Relaxed structures: P63/mmc Be(0001) on Imma BaAg2(011)

33 cells of Be(0001) on 5 of BaAg2(011), with [1-100] along [01-1]; the film is strained by −0.5% and −1.6% in the plane and +0.1% along its normal. The learned potential PET-MAD placed the film on the substrate, for up to three pairs of terminations. DFT then relaxed up to 6 Å on each side of the interface, with the rest of the substrate held and the rest of the film rigid, and the same atoms of each slab alone.

The interface (Ag40Ba20Be198), relaxed in r2SCAN+rVV10:
258
Lattice="0 11.5626 0 -12.3739 -5.7813 0 0 0 34.56" pbc="T T F"
Ba -12.372 -3.597 6.88
Ba -9.897 2.184 6.88
Ba -4.948 2.184 6.88
Ba -7.422 7.965 6.88
Ba -2.473 7.965 6.88
Ag -12.37 -0.109 7.315
Ag -7.42 -0.109 7.315
Ag -2.471 -0.109 7.315
Ag -9.895 5.672 7.315
Ag -4.946 5.672 7.315
Ag -9.895 -1.218 7.932
Ag -4.945 -1.218 7.932
Ag -12.37 4.563 7.932
Ag -7.42 4.563 7.932
Ag -2.47 4.563 7.932
Ag -9.896 -3.746 9.239
Ag -12.37 2.035 9.239
Ag -7.421 2.035 9.239
Ag -2.471 2.035 9.239
Ag -4.946 7.817 9.239
Ag -12.371 -4.798 10.219
Ag -9.896 0.983 10.219
Ag -4.947 0.983 10.219
Ag -7.421 6.764 10.219
Ag -2.472 6.764 10.219
Ba -7.427 -1.359 10.338
Ba -9.901 4.423 10.338
Ba -4.952 4.423 10.338
Ba -0.002 4.423 10.338
Ba -2.477 10.204 10.338
Ag -9.909 -0.601 12.54
Ag -4.955 -0.601 12.54
Ag -7.433 5.179 12.541
Ag -2.492 5.18 12.54
Ag 0 10.961 12.54
Ba -9.9 -3.97 12.991
Ba -7.427 1.806 12.983
Ba -2.475 1.807 12.981
Ba -4.956 7.592 12.991
Ba -0.007 7.587 12.98
Ag -7.431 -1.591 13.745
Ag -0.024 4.161 13.731
Ag -2.466 9.939 13.734
Ag -9.899 4.133 13.754
Ag -4.965 4.136 13.752
Ba -9.958 -0.655 15.872
Ba -4.909 -0.656 15.872
Ba -12.338 5.124 15.876
Ba -7.436 5.133 15.877
Ba -2.531 5.125 15.876
Ag -7.434 -2.985 16.221
Ag -0.003 2.758 16.22
Ag -2.491 8.543 16.231
Ag -9.899 2.773 16.315
Ag -4.973 2.773 16.307
Ag -9.886 -4.116 16.629
Ag -7.436 1.643 16.581
Ag -2.458 1.682 16.609
Ag -4.986 7.444 16.628
Ag -0.04 7.458 16.607
Be -11.917 -2.731 18.631
Be -10.844 3.053 18.606
Be -8.565 3.058 18.588
Be -6.314 3.058 18.59
Be -4.037 3.053 18.603
Be -1.796 3.068 18.644
Be -9.705 4.959 18.595
Be -5.176 4.96 18.595
Be -2.966 8.832 18.634
Be -0.712 8.849 18.639
Be -10.865 -4.714 18.71
Be -9.681 -2.715 18.691
Be -7.442 -2.734 18.656
Be -8.57 -0.823 18.735
Be -6.313 -0.824 18.732
Be -1.84 -0.822 18.654
Be -9.674 1.087 18.674
Be -5.205 1.087 18.674
Be -0.715 1.089 18.653
Be -0.669 4.96 18.655
Be -4.017 6.849 18.711
Be -8.554 6.861 18.668
Be -6.327 6.861 18.666
Be -1.792 6.87 18.652
Be -5.202 8.848 18.689
Be -10.781 -0.823 18.792
Be -4.101 -0.822 18.794
Be -11.895 1.059 18.763
Be -7.44 1.059 18.785
Be -2.986 1.058 18.763
Be -11.978 4.962 18.809
Be -7.44 4.959 18.807
Be -2.904 4.962 18.808
Be -11.951 -5.304 20.531
Be -10.806 -3.381 20.489
Be -8.566 -3.389 20.489
Be -11.931 -1.448 20.51
Be -7.438 -1.449 20.515
Be -10.798 0.475 20.542
Be -8.569 0.473 20.535
Be -6.306 0.471 20.535
Be -4.077 0.476 20.542
Be -1.814 0.467 20.513
Be -11.946 2.413 20.482
Be -9.691 2.402 20.458
Be -7.437 2.422 20.474
Be -5.186 2.402 20.458
Be -2.929 2.413 20.482
Be -0.685 2.396 20.471
Be -10.816 4.336 20.501
Be -8.575 4.333 20.506
Be -6.301 4.332 20.506
Be -4.06 4.336 20.501
Be -1.795 4.325 20.532
Be -9.69 6.247 20.495
Be -5.186 6.247 20.494
Be -0.687 6.25 20.513
Be -7.438 6.258 20.523
Be -2.925 6.258 20.531
Be -6.311 8.174 20.487
Be -4.071 8.182 20.49
Be -1.818 8.177 20.471
Be -2.945 10.116 20.511
Be -0.708 10.107 20.531
Be -9.679 -1.464 20.552
Be -5.198 -1.463 20.552
Be -10.815 -4.676 22.307
Be -9.689 -2.751 22.311
Be -11.939 -2.747 22.297
Be -7.44 -2.748 22.3
Be -10.813 -0.819 22.325
Be -8.562 -0.817 22.322
Be -6.317 -0.818 22.322
Be -4.066 -0.819 22.326
Be -1.819 -0.818 22.312
Be -11.938 1.112 22.31
Be -9.688 1.116 22.314
Be -7.439 1.115 22.311
Be -5.191 1.117 22.314
Be -2.941 1.111 22.311
Be -0.692 1.111 22.308
Be -10.814 3.037 22.295
Be -8.565 3.037 22.294
Be -6.313 3.038 22.295
Be -4.065 3.037 22.294
Be -1.813 3.035 22.304
Be -11.941 4.961 22.323
Be -9.692 4.962 22.303
Be -7.44 4.959 22.32
Be -5.188 4.963 22.303
Be -2.938 4.961 22.322
Be -0.686 4.964 22.312
Be -8.565 6.886 22.306
Be -6.314 6.886 22.306
Be -4.064 6.888 22.307
Be -1.814 6.892 22.308
Be -5.19 8.812 22.311
Be -2.941 8.816 22.298
Be -0.692 8.816 22.303
Be -11.936 -5.306 24.115
Be -10.812 -3.379 24.115
Be -8.562 -3.379 24.115
Be -11.936 -1.452 24.115
Be -9.687 -1.452 24.115
Be -7.437 -1.452 24.115
Be -5.187 -1.452 24.115
Be -10.812 0.475 24.115
Be -8.562 0.475 24.115
Be -6.312 0.475 24.115
Be -4.062 0.475 24.115
Be -1.812 0.475 24.115
Be -11.936 2.402 24.115
Be -9.687 2.402 24.115
Be -7.437 2.402 24.115
Be -5.187 2.402 24.115
Be -2.937 2.402 24.115
Be -0.687 2.402 24.115
Be -10.812 4.329 24.115
Be -8.562 4.329 24.115
Be -6.312 4.329 24.115
Be -4.062 4.329 24.115
Be -1.812 4.329 24.115
Be -9.687 6.256 24.115
Be -7.437 6.256 24.115
Be -5.187 6.256 24.115
Be -2.937 6.256 24.115
Be -0.687 6.256 24.115
Be -6.312 8.184 24.115
Be -4.062 8.184 24.115
Be -1.812 8.184 24.115
Be -2.937 10.111 24.115
Be -0.687 10.111 24.115
Be -10.814 -4.675 25.9
Be -11.939 -2.748 25.9
Be -9.69 -2.748 25.9
Be -7.44 -2.748 25.9
Be -10.814 -0.821 25.9
Be -8.565 -0.821 25.9
Be -6.315 -0.821 25.9
Be -4.065 -0.821 25.9
Be -1.815 -0.821 25.9
Be -11.939 1.107 25.9
Be -9.69 1.107 25.9
Be -7.44 1.107 25.9
Be -5.19 1.107 25.9
Be -2.94 1.107 25.9
Be -0.69 1.107 25.9
Be -10.814 3.034 25.9
Be -8.565 3.034 25.9
Be -6.315 3.034 25.9
Be -4.065 3.034 25.9
Be -1.815 3.034 25.9
Be -11.939 4.961 25.9
Be -9.69 4.961 25.9
Be -7.44 4.961 25.9
Be -5.19 4.961 25.9
Be -2.94 4.961 25.9
Be -0.69 4.961 25.9
Be -8.565 6.888 25.9
Be -6.315 6.888 25.9
Be -4.065 6.888 25.9
Be -1.815 6.888 25.9
Be -5.19 8.815 25.9
Be -2.94 8.815 25.9
Be -0.69 8.815 25.9
Be -11.94 -5.305 27.735
Be -10.815 -3.378 27.735
Be -8.566 -3.378 27.735
Be -11.94 -1.451 27.735
Be -9.691 -1.451 27.735
Be -7.441 -1.451 27.735
Be -5.191 -1.451 27.735
Be -10.815 0.476 27.735
Be -8.566 0.476 27.735
Be -6.316 0.476 27.735
Be -4.066 0.476 27.735
Be -1.816 0.476 27.735
Be -11.94 2.403 27.735
Be -9.691 2.403 27.735
Be -7.441 2.403 27.735
Be -5.191 2.403 27.735
Be -2.941 2.403 27.735
Be -0.691 2.403 27.735
Be -10.815 4.33 27.735
Be -8.566 4.33 27.735
Be -6.316 4.33 27.735
Be -4.066 4.33 27.735
Be -1.816 4.33 27.735
Be -9.691 6.257 27.735
Be -7.441 6.257 27.735
Be -5.191 6.257 27.735
Be -2.941 6.257 27.735
Be -0.691 6.257 27.735
Be -6.316 8.184 27.735
Be -4.066 8.184 27.735
Be -1.816 8.184 27.735
Be -2.941 10.111 27.735
Be -0.691 10.111 27.735

The strained slab of P63/mmc Be(0001) alone (Be198), relaxed in r2SCAN+rVV10:
198
Lattice="0 11.5626 0 -12.3739 -5.7813 0 0 0 22.4" pbc="T T F"
Be -10.811 -4.684 6.62
Be -11.935 -2.756 6.62
Be -9.686 -2.756 6.62
Be -7.436 -2.756 6.62
Be -10.811 -0.829 6.62
Be -8.561 -0.829 6.62
Be -6.311 -0.829 6.62
Be -4.061 -0.829 6.62
Be -1.811 -0.829 6.62
Be -11.935 1.098 6.62
Be -9.686 1.098 6.62
Be -7.436 1.098 6.62
Be -5.186 1.098 6.62
Be -2.936 1.098 6.62
Be -0.686 1.098 6.62
Be -10.811 3.025 6.62
Be -8.561 3.025 6.62
Be -6.311 3.025 6.62
Be -4.061 3.025 6.62
Be -1.811 3.025 6.62
Be -11.935 4.952 6.62
Be -9.686 4.952 6.62
Be -7.436 4.952 6.62
Be -5.186 4.952 6.62
Be -2.936 4.952 6.62
Be -0.687 4.952 6.62
Be -8.561 6.879 6.62
Be -6.311 6.879 6.62
Be -4.061 6.879 6.62
Be -1.811 6.879 6.62
Be -5.186 8.806 6.62
Be -2.936 8.806 6.62
Be -0.686 8.806 6.62
Be -11.94 -5.31 8.469
Be -10.815 -3.383 8.469
Be -8.566 -3.383 8.469
Be -11.94 -1.456 8.469
Be -9.69 -1.456 8.469
Be -7.441 -1.456 8.469
Be -5.191 -1.456 8.469
Be -10.815 0.471 8.469
Be -8.566 0.471 8.469
Be -6.316 0.471 8.469
Be -4.066 0.471 8.469
Be -1.816 0.471 8.469
Be -11.94 2.398 8.469
Be -9.69 2.398 8.47
Be -7.44 2.398 8.47
Be -5.191 2.399 8.469
Be -2.941 2.399 8.469
Be -0.691 2.398 8.469
Be -10.815 4.326 8.469
Be -8.565 4.326 8.47
Be -6.316 4.325 8.469
Be -4.066 4.325 8.469
Be -1.816 4.326 8.469
Be -9.69 6.253 8.469
Be -7.441 6.253 8.469
Be -5.191 6.253 8.469
Be -2.941 6.253 8.469
Be -0.691 6.253 8.469
Be -6.316 8.18 8.469
Be -4.066 8.18 8.469
Be -1.816 8.18 8.469
Be -2.941 10.107 8.469
Be -0.691 10.107 8.469
Be -10.822 -4.684 10.281
Be -11.947 -2.757 10.281
Be -9.697 -2.757 10.281
Be -7.447 -2.757 10.281
Be -10.822 -0.83 10.281
Be -8.572 -0.83 10.281
Be -6.322 -0.83 10.281
Be -4.072 -0.83 10.281
Be -1.823 -0.83 10.281
Be -11.947 1.097 10.281
Be -9.697 1.097 10.281
Be -7.447 1.097 10.281
Be -5.197 1.097 10.281
Be -2.947 1.097 10.281
Be -0.698 1.097 10.281
Be -10.822 3.024 10.281
Be -8.572 3.024 10.281
Be -6.322 3.024 10.281
Be -4.072 3.024 10.281
Be -1.823 3.024 10.281
Be -11.947 4.951 10.281
Be -9.697 4.951 10.281
Be -7.447 4.951 10.281
Be -5.197 4.951 10.281
Be -2.947 4.951 10.281
Be -0.698 4.951 10.281
Be -8.572 6.878 10.281
Be -6.322 6.878 10.281
Be -4.072 6.878 10.281
Be -1.823 6.878 10.281
Be -5.197 8.806 10.281
Be -2.947 8.806 10.281
Be -0.698 8.806 10.281
Be -11.939 -5.314 12.089
Be -10.814 -3.386 12.089
Be -8.564 -3.386 12.089
Be -11.939 -1.459 12.089
Be -9.689 -1.459 12.089
Be -7.439 -1.459 12.089
Be -5.19 -1.459 12.089
Be -10.814 0.468 12.089
Be -8.564 0.468 12.089
Be -6.315 0.468 12.089
Be -4.065 0.468 12.089
Be -1.815 0.468 12.089
Be -11.939 2.395 12.089
Be -9.689 2.395 12.089
Be -7.439 2.395 12.089
Be -5.19 2.395 12.089
Be -2.94 2.395 12.089
Be -0.69 2.395 12.089
Be -10.814 4.322 12.089
Be -8.564 4.322 12.089
Be -6.315 4.322 12.089
Be -4.065 4.322 12.089
Be -1.815 4.322 12.089
Be -9.689 6.249 12.089
Be -7.439 6.249 12.089
Be -5.19 6.249 12.089
Be -2.94 6.249 12.089
Be -0.69 6.249 12.089
Be -6.315 8.176 12.089
Be -4.065 8.176 12.089
Be -1.815 8.176 12.089
Be -2.94 10.103 12.089
Be -0.69 10.103 12.089
Be -10.817 -4.682 13.875
Be -11.942 -2.755 13.875
Be -9.692 -2.755 13.875
Be -7.442 -2.755 13.875
Be -10.817 -0.828 13.875
Be -8.567 -0.828 13.875
Be -6.317 -0.828 13.875
Be -4.068 -0.828 13.875
Be -1.818 -0.828 13.875
Be -11.942 1.099 13.875
Be -9.692 1.099 13.875
Be -7.442 1.099 13.875
Be -5.193 1.099 13.875
Be -2.943 1.099 13.875
Be -0.693 1.099 13.875
Be -10.817 3.026 13.875
Be -8.567 3.026 13.875
Be -6.317 3.026 13.875
Be -4.068 3.026 13.875
Be -1.818 3.026 13.875
Be -11.942 4.953 13.875
Be -9.692 4.953 13.875
Be -7.442 4.953 13.875
Be -5.193 4.953 13.875
Be -2.943 4.953 13.875
Be -0.693 4.953 13.875
Be -8.567 6.88 13.875
Be -6.317 6.88 13.875
Be -4.068 6.88 13.875
Be -1.818 6.88 13.875
Be -5.193 8.808 13.875
Be -2.943 8.808 13.875
Be -0.693 8.808 13.875
Be -11.943 -5.313 15.709
Be -10.818 -3.385 15.709
Be -8.568 -3.385 15.709
Be -11.943 -1.458 15.709
Be -9.693 -1.458 15.709
Be -7.443 -1.458 15.709
Be -5.194 -1.458 15.709
Be -10.818 0.469 15.709
Be -8.568 0.469 15.709
Be -6.319 0.469 15.709
Be -4.069 0.469 15.709
Be -1.819 0.469 15.709
Be -11.943 2.396 15.709
Be -9.693 2.396 15.709
Be -7.443 2.396 15.709
Be -5.194 2.396 15.709
Be -2.944 2.396 15.709
Be -0.694 2.396 15.709
Be -10.818 4.323 15.709
Be -8.568 4.323 15.709
Be -6.319 4.323 15.709
Be -4.069 4.323 15.709
Be -1.819 4.323 15.709
Be -9.693 6.25 15.709
Be -7.443 6.25 15.709
Be -5.194 6.25 15.709
Be -2.944 6.25 15.709
Be -0.694 6.25 15.709
Be -6.319 8.177 15.709
Be -4.069 8.177 15.709
Be -1.819 8.177 15.709
Be -2.944 10.104 15.709
Be -0.694 10.104 15.709
